Relaxed structures from a DFT study of a vacancy of O at the 180° domain wall on (010) in polar orthorhombic (Pca21) HfO2

They can include metastable forms and reference structures, such as a clean host or a free molecule. Learned potentials proposed many of the starting structures, and made any amorphous part.

The defect with the wall at one place (Hf56O111), relaxed in r2SCAN+rVV10:
167
Lattice="5.0433 5.2312 0 -5.0433 5.2312 0 0.0001 0.0002 35.0619" pbc="T T T"
O -1.218 1.369 0.225
O -3.74 6.481 0.225
O 1.303 6.481 0.225
O -1.218 6.6 0.225
Hf 0.081 2.797 1.151
Hf -2.441 5.053 1.151
Hf 2.603 5.053 1.151
Hf 0.081 8.028 1.152
O -3.091 3.284 2.112
O 1.953 3.284 2.112
O -0.569 4.565 2.111
O -0.569 9.796 2.112
O -0.557 1.947 2.882
O -3.079 5.901 2.882
O 1.964 5.901 2.882
O -0.557 7.178 2.882
Hf 0.104 0.175 3.84
Hf 0.104 5.406 3.839
Hf -2.418 7.673 3.839
Hf 2.626 7.673 3.839
O -1.158 3.849 4.796
O -3.68 3.999 4.796
O 1.363 3.999 4.797
O -1.158 9.08 4.796
O -1.159 1.231 5.213
O -1.159 6.462 5.213
O -3.681 6.616 5.213
O 1.363 6.616 5.213
Hf 0.101 2.787 6.169
Hf -2.42 5.06 6.169
Hf 2.623 5.06 6.169
Hf 0.101 8.018 6.169
O -3.104 3.301 7.149
O 1.939 3.301 7.149
O -0.583 4.545 7.149
O -0.583 9.777 7.149
O -0.58 1.93 7.878
O -3.102 5.916 7.878
O 1.942 5.916 7.878
O -0.579 7.161 7.878
Hf 0.106 0.17 8.855
Hf 0.106 5.401 8.856
Hf -2.416 7.676 8.855
Hf 2.627 7.676 8.856
O -1.153 3.841 9.819
O -3.676 4.005 9.819
O 1.368 4.004 9.821
O -1.154 9.072 9.821
O -1.153 1.225 10.226
O -1.153 6.456 10.226
O -3.675 6.621 10.226
O 1.368 6.62 10.228
Hf 0.106 2.786 11.189
Hf -2.416 5.061 11.189
Hf 2.629 5.06 11.19
Hf 0.106 8.015 11.191
O -3.101 3.301 12.168
O 1.938 3.303 12.174
O -0.582 4.543 12.17
O -0.58 9.775 12.17
O -0.581 1.927 12.895
O -3.104 5.919 12.894
O 1.947 5.916 12.898
O -0.58 7.16 12.898
Hf 0.109 0.173 13.872
Hf 0.113 5.394 13.876
Hf -2.415 7.678 13.879
Hf 2.631 7.679 13.873
O -1.147 3.834 14.842
O -3.673 4.005 14.828
O 1.368 4.008 14.849
O -1.153 9.075 14.84
O -1.146 6.447 15.246
O -3.669 6.617 15.246
O 1.372 6.625 15.244
O -1.141 1.238 15.258
Hf 0.104 2.768 16.228
Hf -2.415 5.05 16.198
Hf 2.636 5.078 16.22
Hf 0.104 8.013 16.201
O -3.105 3.291 17.169
O 1.943 3.303 17.177
O -0.595 4.491 17.209
O -0.569 9.803 17.179
O -3.104 5.902 17.907
O 1.922 5.918 17.918
O -0.599 7.152 17.896
Hf 0.108 0.175 18.877
Hf 0.085 5.408 18.898
Hf -2.454 7.672 18.888
Hf 2.612 7.673 18.879
O -1.169 3.843 19.839
O -3.689 4.004 19.843
O 1.353 4.008 19.845
O -1.174 9.071 19.835
O -1.164 1.235 20.189
O -1.17 6.464 20.257
O -3.685 6.605 20.276
O 1.355 6.611 20.269
Hf 0.099 2.795 21.199
Hf -2.427 5.053 21.218
Hf 2.624 5.061 21.204
Hf 0.091 8.024 21.205
O -3.091 3.287 22.172
O 1.958 3.291 22.167
O -0.564 4.562 22.168
O -0.561 9.804 22.159
O -0.583 1.944 22.918
O -3.093 5.9 22.945
O 1.95 5.897 22.94
O -0.574 7.184 22.938
Hf 0.077 0.183 23.894
Hf 0.077 5.414 23.894
Hf -2.445 7.671 23.895
Hf 2.597 7.668 23.895
O 1.3 3.867 24.824
O -1.221 3.984 24.822
O 3.822 3.986 24.822
O 1.299 9.098 24.825
O -1.191 1.252 25.272
O -1.192 6.482 25.277
O -3.716 6.603 25.277
O 1.329 6.601 25.278
Hf 0.031 2.799 26.204
Hf -2.491 5.054 26.202
Hf 2.552 5.055 26.203
Hf 0.03 8.03 26.204
O -1.843 3.285 27.161
O -4.364 4.569 27.162
O 0.68 4.569 27.162
O -1.843 8.516 27.161
O 0.67 1.951 27.936
O -1.851 5.902 27.935
O 3.193 5.903 27.933
O 0.67 7.182 27.936
Hf 0.013 0.178 28.892
Hf 0.013 5.41 28.892
Hf -2.509 7.674 28.892
Hf 2.535 7.674 28.892
O 1.277 3.856 29.841
O -1.245 3.996 29.841
O 3.798 3.996 29.841
O 1.277 9.087 29.841
O -1.246 1.38 30.268
O -3.767 6.472 30.269
O 1.276 6.471 30.269
O -1.245 6.612 30.268
Hf 0.014 2.793 31.217
Hf -2.508 5.058 31.217
Hf 2.535 5.058 31.217
Hf 0.014 8.024 31.217
O -1.849 3.286 32.175
O -4.371 4.565 32.175
O 0.673 4.565 32.175
O -1.849 8.517 32.175
O 0.681 1.952 32.949
O -1.84 5.898 32.949
O 3.203 5.898 32.949
O 0.681 7.183 32.949
Hf 0.033 0.182 33.906
Hf 0.033 5.413 33.906
Hf -2.488 7.668 33.905
Hf 2.555 7.668 33.905
O -1.189 3.865 34.834
O -3.711 3.984 34.834
O 1.332 3.984 34.834
O -1.189 9.097 34.834
